Relaxed structures: amorphous As31Ga29Se40

A learned potential made each cell by melting and quenching, and DFT then relaxed it at 0 K.

A cell of the glass, with its volume free (As31Ga29Se40), relaxed in r2SCAN+rVV10:
100
Lattice="13.7681 0 0 0 13.7681 0 0 0 13.7681" pbc="T T T"
Se 6.219 3.536 0.298
As 3.213 9.738 0.323
As 6.465 11.044 0.505
As 8.617 6.433 0.564
Se 9.77 4.267 0.738
As 5.387 8.799 1.065
As 11.705 10.133 1.059
Ga 11.85 12.619 1.293
Se 3.081 5.923 1.448
Se 9.869 0.339 1.806
As 1.568 12.488 1.757
As 4.92 0.412 1.939
As 13.381 2.14 1.886
Ga 5.268 5.066 1.899
Se 7.249 6.285 2.521
Se 9.055 10.254 2.606
As 13.225 4.452 2.739
As 2.696 10.391 2.651
As 5.97 12.065 2.746
As 1.943 2.342 2.797
Se 0.966 8.697 2.843
Ga 10.834 4.772 2.916
Ga 8.372 12.52 2.976
As 2.895 0.083 3.338
Se 10.534 7.087 3.269
As 13.395 12.352 3.321
As 6.254 1.686 3.64
Se 4.685 3.619 3.82
As 12.998 0.911 3.972
Ga 10.497 0.935 4.133
Se 9.454 3.133 4.436
Ga 1.791 7.573 4.778
Ga 9.92 10.61 4.799
As 13.067 3.909 5.122
Se 4.234 7.174 5.087
As 1.083 2.155 5.179
Ga 11.728 7.561 5.23
Se 9.265 12.969 5.326
Se 5.578 0.348 5.494
Se 12.06 9.904 5.453
As 0.003 6.167 5.744
Ga 5.29 4.914 5.825
Se 8.01 9.473 5.949
Se 7.437 5.682 6.352
Se 1.567 9.359 6.514
Se 4.758 10.899 6.608
Ga 8.903 3.833 6.792
Ga 3.837 8.633 7.019
Se 10.311 6.699 7.079
Se 1.098 12.922 7.206
Ga 5.616 1.768 7.397
Se 4.075 3.608 7.388
Ga 9.334 8.715 7.841
Ga 6.849 10.569 7.776
Se 11.154 3.595 7.947
Ga 3.2 12.232 8.009
Se 7.958 2.006 8.131
As 0.243 6.177 8.195
As 0.144 8.637 8.368
Se 10.872 10.268 8.708
Se 7.748 12.571 8.78
Ga 2.858 5.371 8.901
Ga 11.64 5.841 8.948
Se 4.232 0.473 8.989
Se 4.162 7.76 9.186
Se 11.708 13.513 9.238
Ga 0.46 13.691 9.376
Se 7.507 8.913 9.531
Se 0.36 2.452 9.741
Ga 11.659 2.079 9.766
Ga 2.035 8.779 9.952
Ga 9.006 10.83 9.993
As 2.874 11.084 10.159
Ga 5.879 13.095 10.32
Se 7.078 5.017 10.441
Ga 7.925 2.831 10.472
As 10.427 6.311 11.045
As 13.46 10.757 11.151
As 5.05 10.978 11.249
Se 3.464 4.343 11.358
As 1.367 12.569 11.407
Ga 11.775 12.479 11.508
Se 10.126 2.351 11.6
As 11.782 8.289 11.609
Se 1.392 7.149 11.698
Se 6.591 1.146 11.787
Ga 1.316 3.033 11.939
Se 9.538 11.628 12.186
Ga 11.233 4.473 12.45
Ga 4.598 2.506 12.595
Se 5.461 7.572 12.617
Ga 6.971 5.532 12.755
Ga 3.372 6.294 12.925
As 10.106 9.35 13.148
Se 12.626 0.165 13.171
Se 2.58 1.429 13.197
Se 13.518 4.324 13.202
As 13.449 7.816 13.401
As 4.294 11.885 13.397
As 0.071 10.218 13.517

A cell of the glass, with its volume free (As31Ga29Se40), relaxed in r2SCAN+rVV10:
100
Lattice="13.7826 0 0 0 13.7826 0 0 0 13.7826" pbc="T T T"
Ga 11.576 8.486 0.379
Se 13.645 0.98 0.456
As 6.987 2.991 0.493
Se 10.379 3.946 0.52
As 3.244 3.761 0.766
Ga 10.389 11.313 0.846
As 6.613 5.4 0.863
Se 8.894 9.039 0.874
Ga 4.277 10.604 0.942
Se 3.732 8.297 1.077
Ga 1.355 13.2 1.307
Ga 12.317 4.974 1.477
Se 7.482 13.049 1.46
As 3.677 0.191 1.625
Se 0.528 7.822 2.113
As 11.985 7.227 2.36
As 8.445 5.149 2.541
As 6.256 2.274 2.713
As 3.783 2.388 2.707
Ga 8.317 7.581 2.839
As 4.766 12.125 2.835
Se 0.535 11.979 3.115
Se 9.796 1.625 3.242
Se 13.58 3.807 3.186
Se 10.678 11.429 3.211
Ga 9.018 13.057 3.328
Ga 3.974 7.816 3.369
Se 3.403 5.563 3.807
Se 6.314 8.589 3.793
Ga 2.673 11.569 4.013
Ga 11.885 2.6 4.184
As 6.737 4.245 4.163
Ga 0.572 8.433 4.371
Ga 8.592 2.863 5.012
Se 9.638 7.671 4.957
Se 2.824 9.262 5.007
Se 12.816 0.797 5.617
As 5.378 0.98 5.595
Se 12.97 10.055 5.61
As 5.989 11.301 5.739
As 8.058 12.645 5.685
Se 10.564 3.972 5.899
Ga 2.303 5.625 5.922
Se 0.046 6.554 5.91
Ga 7.404 8.063 5.942
Se 2.392 3.103 6.045
Ga 10.635 9.566 6.081
Se 2.463 12.774 6.11
As 7.562 1.071 6.703
Se 7.451 5.819 6.915
Ga 0.674 1.788 7.143
Ga 4.547 2.743 7.099
As 4.63 12.925 7.077
Ga 11.46 2.143 7.194
As 9.204 11.167 7.31
As 3.705 6.886 7.483
As 7.056 9.895 7.531
Ga 13.53 8.348 7.612
As 5.36 5.116 7.732
Se 11.14 8.157 8.203
As 13.183 12.098 8.228
Se 13.154 3.439 8.383
Se 10.225 0.639 8.471
As 1.122 10.254 8.632
Se 0.893 0.104 9.002
Ga 6.794 0.738 9.119
As 3.584 9.907 9.072
Se 4.525 1.693 9.327
Se 0.359 6.736 9.636
As 2.788 6.138 9.679
Se 6.681 12.245 9.861
Ga 10.039 2.383 10.134
Se 5.854 5.476 10.079
Se 10.477 4.689 10.206
Ga 13.617 1.978 10.304
Ga 10.968 9.408 10.312
As 12.208 11.523 10.562
Ga 5.675 3.242 10.83
Se 8.53 9.481 10.778
Ga 4.448 11.532 10.826
As 3.306 8.251 10.93
As 0.609 10.48 10.947
Se 7.753 1.897 11.005
Se 1.866 2.792 11.171
As 0.864 8.12 11.598
Se 11.727 1.549 11.709
Se 11.285 7.502 11.933
As 2.951 13.179 11.904
Ga 7.744 11.528 12.041
Ga 11.565 4.022 12.269
Ga 8.886 7.834 12.535
Se 7.787 5.735 12.552
Se 5.695 10.345 12.664
As 4.858 2.633 13.109
Se 13.686 4.919 13.188
As 4.901 0.166 13.258
Ga 1.179 2.813 13.491
Se 2.266 11.48 13.508
As 9.105 13.015 13.455
Se 12.458 10.639 13.703

A cell of the glass, with its volume free (As31Ga29Se40), relaxed in r2SCAN+rVV10:
100
Lattice="13.7392 0 0 0 13.7392 0 0 0 13.7392" pbc="T T T"
Se 4.516 9.538 0.006
Se 5.905 5.794 0.187
Ga 10.238 13.594 0.401
Se 10.12 5.627 0.544
Ga 2.31 10.42 0.547
As 2.872 12.845 0.674
Se 2.098 6.298 0.813
Se 10.977 2.085 1.123
Ga 4.341 7.404 1.104
Se 8.155 8.988 1.173
Ga 8.989 3.581 1.468
Ga 2.781 3.998 1.451
Se 0.882 2.402 1.633
As 4.77 0.309 1.743
As 6.846 12.595 1.736
As 10.762 11.671 1.766
Se 12.504 8.345 2.057
Ga 1.272 0.057 2.238
Ga 6.161 5.345 2.592
Ga 0.517 6.768 2.621
As 12.967 12.307 2.636
Ga 10.912 6.452 2.789
As 8.145 0.551 3.047
Se 12.794 4.862 3.038
Se 2.107 9.89 2.96
Se 4.184 3.922 3.391
Se 5.232 7.555 3.353
As 8.054 4.278 3.63
Ga 13.439 10.086 3.573
As 9.675 12.415 3.903
As 11.713 0.07 4.095
As 9.084 6.37 4.424
Se 5.114 11.139 4.389
Se 1.924 0.094 4.454
As 6.201 0.863 4.583
Ga 3.78 6.061 4.634
Ga 2.809 11.662 4.71
Se 1.562 6.996 4.843
Se 10.679 2.793 5.299
Ga 0.024 5.122 5.303
Se 1.063 3.075 5.734
Se 12.411 9.752 5.659
As 6.602 12.452 5.731
Ga 10.272 5.007 6.113
As 7.687 9.69 6.143
As 6.762 2.602 6.271
Ga 12.712 2.219 6.436
Se 12.364 13.485 6.423
As 4.323 2.78 6.716
Se 5.029 5.913 6.657
Se 12.267 6.189 6.841
Se 2.2 10.837 6.832
As 3.664 0.368 7.039
Ga 13.645 11.325 6.967
As 9.66 10.746 7.36
As 7.917 7.621 7.522
As 9.405 0.399 7.719
As 4.215 7.988 7.655
As 5.596 12.876 7.952
As 7.08 1.069 8.126
As 6.284 9.338 8.127
Se 9.042 4.489 8.244
As 10.036 8.534 8.445
Se 1.662 5.21 8.692
Se 12.621 2.615 8.822
Ga 10.227 2.424 8.873
Ga 13.023 5.06 8.911
As 2.488 1.281 9.019
As 4.097 3.186 9.178
Se 0.809 8.47 9.253
As 9.014 12.248 9.261
Se 13.321 11.91 9.415
As 4.404 7.112 10.003
As 6.26 2.346 10.097
Se 3.383 11.086 10.251
Ga 9.902 5.198 10.477
As 1.962 6.782 10.494
Ga 11.085 11.918 10.53
Se 11.956 6.274 10.65
Ga 8.992 8.835 10.568
Ga 1.05 10.323 10.69
Ga 3.441 13.514 10.66
Se 9.683 2.858 11.22
Se 7.032 10.237 11.154
Se 8.091 6.662 11.277
Ga 4.777 9.24 11.253
Se 5.671 0.42 11.442
Se 13.58 3.608 12.008
Se 10.612 9.992 12.055
Se 11.861 13.551 12.273
Se 1.709 13.611 12.44
Ga 11.67 2.282 12.472
Ga 1.427 2.225 13.003
Se 3.612 3.374 12.957
Se 0.422 9.971 12.984
Ga 8.457 10.632 13.192
As 8.029 13.024 13.363
Se 7.446 2.842 13.514
Ga 5.375 1.748 13.639
Ga 8.159 6.966 13.713

A cell of the glass, with its volume free (As31Ga29Se40), relaxed in r2SCAN+rVV10:
100
Lattice="13.7634 0 0 0 13.7634 0 0 0 13.7634" pbc="T T T"
As 0.88 8.997 0.114
As 3.205 9.876 0.211
Se 11.432 1.857 0.293
As 3.67 13.443 0.267
As 11.149 7.757 0.382
Se 12.373 5.707 0.566
As 7.801 1.135 0.948
Ga 6.034 13.042 0.954
As 8.37 5.143 1.221
As 2.86 11.659 1.82
Ga 0.465 12.045 1.846
As 1.73 7.677 2.042
Se 10.101 12.194 1.985
Ga 11.496 0.368 2.183
Ga 1.264 2.24 2.159
Ga 5.44 3.183 2.166
As 10.16 4.048 2.48
Se 4.343 5.374 2.48
Ga 13.54 6.277 2.565
As 10.122 8.437 2.587
Se 3.647 1.555 2.657
Se 5.391 9.14 2.758
As 8.175 6.892 2.919
Ga 8.714 2.139 3.031
Se 0.043 0.348 3.125
Se 13.4 10.174 3.242
Se 6.47 12.615 3.423
Se 0.659 4.159 3.674
As 5.479 7.129 3.971
As 11.509 7.054 4.077
Se 10.57 1.192 4.317
Se 6.687 2.699 4.293
Ga 10.024 12.527 4.325
Ga 2.878 4.859 4.426
As 9.583 5.45 4.446
Ga 5.202 0.692 4.46
Ga 5.117 10.824 4.528
As 3.003 11.984 4.943
As 11.999 10.967 4.992
Se 3.045 7.195 5.067
Se 3.858 3.444 6.034
Ga 11.587 8.643 5.996
As 2.082 10.094 6.184
As 13.161 12.763 6.236
Se 9.002 12.371 6.467
As 4.031 13.662 6.495
As 5.99 10.226 6.766
Se 6.299 5.991 6.903
Se 9.305 8.897 6.934
Ga 4.057 7.237 7.285
Se 0.399 2.357 7.392
Se 10.293 5.154 7.508
As 6.041 12.599 7.475
Se 13.259 7.844 7.558
Ga 11.069 12.981 7.592
Ga 8.518 6.722 7.725
As 0.616 11.303 7.732
Ga 2.395 3.736 7.857
As 3.904 9.623 7.872
Se 10.61 1.672 8.028
Se 6.843 2.523 8.508
Se 2.444 6.023 8.748
Ga 11.782 6.306 8.96
As 2.339 12.495 8.986
Ga 6.26 4.88 9.13
Ga 1.351 0.935 9.174
Ga 12.482 2.741 9.249
Ga 9.757 9.602 9.251
Ga 13.018 9.656 9.257
Se 11.294 11.435 9.535
Ga 8.882 1.858 9.765
As 5.192 12.737 9.771
Se 3.044 2.554 9.923
Se 7.504 10.049 9.927
Ga 5.211 1.424 9.963
Se 8.122 6.219 10.091
Se 12.986 4.772 10.31
Ga 4.293 5.532 10.367
Se 11.141 8.09 10.511
Se 13.129 0.805 10.622
Se 1.118 9.488 10.75
Se 9.114 13.47 10.982
Se 4.526 7.952 11.147
Ga 6.971 8.058 11.217
As 1.415 11.828 11.2
Ga 7.069 12.18 11.296
Se 9.422 3.289 11.535
As 3.658 11.623 12.193
Se 5.586 1.274 12.311
Se 4.015 4.649 12.557
Ga 9.367 1.299 12.855
Ga 13.463 0.883 13.065
As 9.383 6.4 13.132
As 4.203 6.93 13.401
Se 6.899 11.22 13.433
As 1.711 6.704 13.508
Se 7.755 8.117 13.452
Se 13.138 12.304 13.511
Se 1.257 2.594 13.61
As 6.585 3.086 13.725

A cell of the glass, with its volume free (As31Ga29Se40), relaxed in r2SCAN+rVV10:
100
Lattice="13.7618 0 0 0 13.7618 0 0 0 13.7618" pbc="T T T"
Ga 7.474 0.137 0.194
As 2.668 11.337 0.2
Ga 4.345 1.424 0.423
Ga 11.92 8.506 0.483
Se 9.866 0.417 0.818
Se 12.417 11.029 0.906
As 6.51 2.136 1.149
As 3.556 8.151 1.226
As 1.234 13.031 1.295
Se 7.876 5.957 1.409
Se 4.269 4.528 1.462
Se 0.205 4.186 1.735
Ga 6.597 8.01 1.814
Se 2.676 1.063 2.215
As 5.848 11.508 2.237
As 3.595 10.398 2.251
Se 11.39 7.397 2.663
Ga 2.321 5.047 2.756
As 7.612 9.923 2.92
Ga 9.542 5.853 3.099
Ga 10.18 0.953 3.245
Se 4.761 7.375 3.287
Ga 12.276 11.877 3.276
Se 9.436 3.278 3.384
Ga 13.005 5.706 3.407
As 6.402 1.589 3.493
Se 12.42 0.425 3.639
Se 1.231 7.111 3.709
Ga 4.313 0.513 3.983
As 5.91 3.97 4.185
Se 10.64 10.365 4.359
Se 0.482 10.904 4.467
Se 8.525 13.605 4.703
As 3.517 4.046 4.934
As 6.38 9.263 4.963
Se 4.073 12.108 5.126
Ga 6.639 6.662 5.218
Se 12.64 4.445 5.343
Se 9.271 6.236 5.45
Ga 10.32 3.96 5.577
Se 1.072 0.962 5.943
As 3.326 1.746 5.872
Ga 1.749 12.424 5.947
Ga 12.434 10.362 6.013
Ga 9.569 11.871 5.998
Ga 1.313 7.398 6.141
Se 6.748 3.508 6.394
Se 3.015 9.021 6.365
Ga 8.112 1.531 6.508
As 7.477 10.681 6.663
Se 12.893 8.236 7.026
Se 10.203 2.316 7.311
Ga 3.831 4.987 7.252
As 5.433 11.99 7.291
Se 11.577 12.218 7.372
Se 1.37 5.368 7.477
Se 5.606 6.549 7.645
As 6.409 0.346 7.979
Ga 4.197 1.518 8.227
Se 1.695 11.411 8.249
Ga 4.048 8.267 8.373
Se 9.241 7.953 8.607
Ga 0.358 9.396 8.81
Ga 7.584 9.61 8.903
Se 4.055 3.685 9.183
As 0.766 13.431 9.374
Se 11.909 6.002 9.602
Ga 0.606 6.07 9.736
As 8.758 4.37 9.822
Ga 10.949 11.844 9.83
Se 5.43 9.404 9.912
Se 1.992 8.066 10.044
As 2.964 0.499 10.097
Ga 6.664 13.048 10.223
Ga 10.821 8.066 10.35
Se 8.472 11.342 10.362
Se 12.431 9.844 10.482
As 6.863 2.848 10.566
As 4.3 12.27 10.751
As 13.011 2.615 10.933
Ga 10.963 4.08 10.995
As 7.611 6.109 11.199
Se 7.979 0.853 11.553
Se 0.855 4.418 11.551
As 0.187 12.431 11.598
As 11.696 13.522 11.631
Se 3.628 2.58 12.249
As 6.736 4.251 12.571
Se 10.01 8.626 12.741
As 4.293 4.809 12.787
As 1.142 0.521 12.933
Ga 9.15 6.372 13.068
As 4.44 12.821 13.143
As 12.847 1.774 13.234
Se 10.967 4.73 13.399
Ga 13.345 5.453 13.44
Se 0.191 7.735 13.389
As 10.547 12.137 13.382
Se 5.426 8.184 13.486
As 6.511 11.615 13.641

A cell of the glass, with its volume free (As31Ga29Se40), relaxed in r2SCAN+rVV10:
100
Lattice="13.7722 0 0 0 13.7722 0 0 0 13.7722" pbc="T T T"
Ga 6.661 5.482 0.244
Se 3.079 13.371 0.182
As 7.687 3.199 0.393
As 13.628 1.82 0.6
As 11.511 4.705 0.667
As 11.183 2.194 0.904
Se 2.688 6.975 0.851
Ga 3.477 11.167 0.962
Se 1.191 10.291 1.431
As 6.185 1.803 1.802
Ga 4.371 3.456 1.769
Ga 8.616 7.42 2.118
Se 10.431 9.112 2.073
Ga 6.386 10.661 2.052
Se 5.269 5.665 2.377
Se 11.492 12.755 2.437
Se 9.162 5.217 2.834
Ga 0.71 1.898 2.903
Se 13.664 6.855 2.875
Se 7.852 12.401 2.991
Se 2.403 3.603 3.249
Ga 9.961 11.21 3.324
Se 4.33 11.513 3.252
Ga 1.157 8.931 3.396
Se 7.07 8.823 3.537
Se 1.411 13.482 3.66
Ga 11.858 8.26 3.793
Se 12.598 3.229 3.945
As 6.847 2.47 4.076
Ga 13.069 12.481 4.12
Ga 4.899 9.48 4.382
Ga 6.321 4.925 4.515
As 9.023 1.364 4.692
Se 13.243 10.022 4.831
Ga 13.265 5.45 4.878
Se 2.938 8.141 4.882
As 5.151 0.949 4.954
Ga 9.458 5.531 5.156
Ga 3.39 2.652 5.277
Ga 7.67 11.916 5.464
Se 9.718 10.464 5.644
Se 11.389 6.879 5.75
Se 7.455 6.425 5.964
As 9.825 3.185 6.095
Ga 12.154 2.299 6.152
Se 4.446 4.651 6.178
Se 12.483 13.585 6.287
Se 5.56 10.793 6.381
As 2.826 13.301 6.373
As 8.442 0.094 6.766
Se 1.802 1.668 6.798
Se 0.805 5.09 6.815
Ga 2.839 9.68 6.866
As 1.187 11.502 7.028
Ga 10.431 12.462 6.994
Se 5.622 1.086 7.301
Ga 5.556 3.372 7.943
As 13.158 3.586 8.02
Se 3.989 8.155 8.349
As 11.001 4.91 8.442
As 9.325 2.992 8.52
Ga 5.772 9.863 8.777
As 3.437 13.01 8.885
Se 7.447 4.419 8.999
Se 13.746 8.515 8.989
Se 10.848 11.381 9.16
As 0.019 0.257 9.29
Se 7.882 9.026 9.281
As 1.293 11.917 9.487
Se 3.734 3.219 9.646
Ga 2.133 8.224 10.003
As 6.994 13.029 10.047
Ga 8.57 11.087 10.3
As 4.985 11.638 10.259
As 3.627 0.942 10.648
Se 1.714 5.889 10.735
Ga 12.071 12.95 10.721
As 11.62 5.348 10.763
Ga 13.283 7.204 10.917
As 10.042 0.567 10.998
As 1.263 1.206 11.142
As 13.131 3.408 11.291
Ga 5.158 3.484 11.649
Se 2.653 9.637 11.791
As 7.248 2.284 11.91
Se 5.404 5.895 11.895
As 11.017 2.389 12.231
As 6.762 13.668 12.428
As 9.931 4.622 12.464
Se 9.288 10.989 12.607
Ga 3.098 5.687 12.748
Se 12.935 11.905 12.709
Ga 0.927 13.421 12.979
Se 12.82 7.893 13.097
As 9.155 13.309 13.077
Se 3.32 3.272 13.345
As 0.019 4.202 13.529
Ga 1.326 8.532 13.45
Se 8.093 7.336 13.632
Se 5.424 10.175 13.75
